Relaxed crystal structures

Ca2BiInO6 (R-3), relaxed in r2SCANh:
{"group": "R-3", "cell": {"a": 5.744, "c": 14.131}, "sites": [["Ca", "6c", 0, 0, 0.2287], ["Bi", "3a", 0, 0, 0], ["In", "3b", 0, 0, 0.5], ["O", "18f", 0.0185, 0.4067, 0.7545]]}

Ba2LaBiO6 (R-3), relaxed in r2SCANh:
{"group": "R-3", "cell": {"a": 6.246, "c": 15.025}, "sites": [["Ba", "6c", 0, 0, 0.2468], ["Bi", "3a", 0, 0, 0], ["La", "3b", 0, 0, 0.5], ["O", "18f", 0.0244, 0.4474, 0.7468]]}

Ra2LaBiO6 (R-3), relaxed in r2SCANh:
{"group": "R-3", "cell": {"a": 6.288, "c": 15.29}, "sites": [["Ra", "6c", 0, 0, 0.2492], ["Bi", "3a", 0, 0, 0], ["La", "3b", 0, 0, 0.5], ["O", "18f", 0.0212, 0.4711, 0.7457]]}

Ra2AcBiO6 (R-3), relaxed in r2SCANh:
{"group": "R-3", "cell": {"a": 6.386, "c": 15.383}, "sites": [["Ra", "6c", 0, 0, 0.2474], ["Bi", "3a", 0, 0, 0], ["Ac", "3b", 0, 0, 0.5], ["O", "18f", 0.0285, 0.4595, 0.7454]]}

Ra2AcBiO6 (R-3), relaxed in PBEsol:
{"group": "R-3", "cell": {"a": 6.374, "c": 15.283}, "sites": [["Ra", "6c", 0, 0, 0.2467], ["Bi", "3a", 0, 0, 0], ["Ac", "3b", 0, 0, 0.5], ["O", "18f", 0.0265, 0.4527, 0.7466]]}

Ra2AcBiO6 (C2/m), relaxed in r2SCANh:
{"group": "I2/m", "cell": {"a": 6.397, "b": 6.324, "c": 8.949, "beta": 89.36}, "sites": [["Ra", "4i", 0.506, 0, 0.2525], ["Bi", "2a", 0, 0, 0], ["Ac", "2c", 0, 0, 0.5], ["O", "4i", 0.0651, 0, 0.2302], ["O", "8j", 0.2289, 0.2344, -0.036]]}

Ra2AcBiO6 (R3), relaxed in r2SCANh:
{"group": "R3", "cell": {"a": 6.572, "c": 15.128}, "sites": [["Ac", "3a", 0, 0, 0.232], ["Ra", "3a", 0, 0, 0.7674], ["Bi", "3a", 0, 0, 0.0086], ["Ra", "3a", 0, 0, 0.5089], ["O", "9b", 0.0672, 0.4404, 0.7642], ["O", "9b", 0.9378, 0.5957, 0.2639]]}
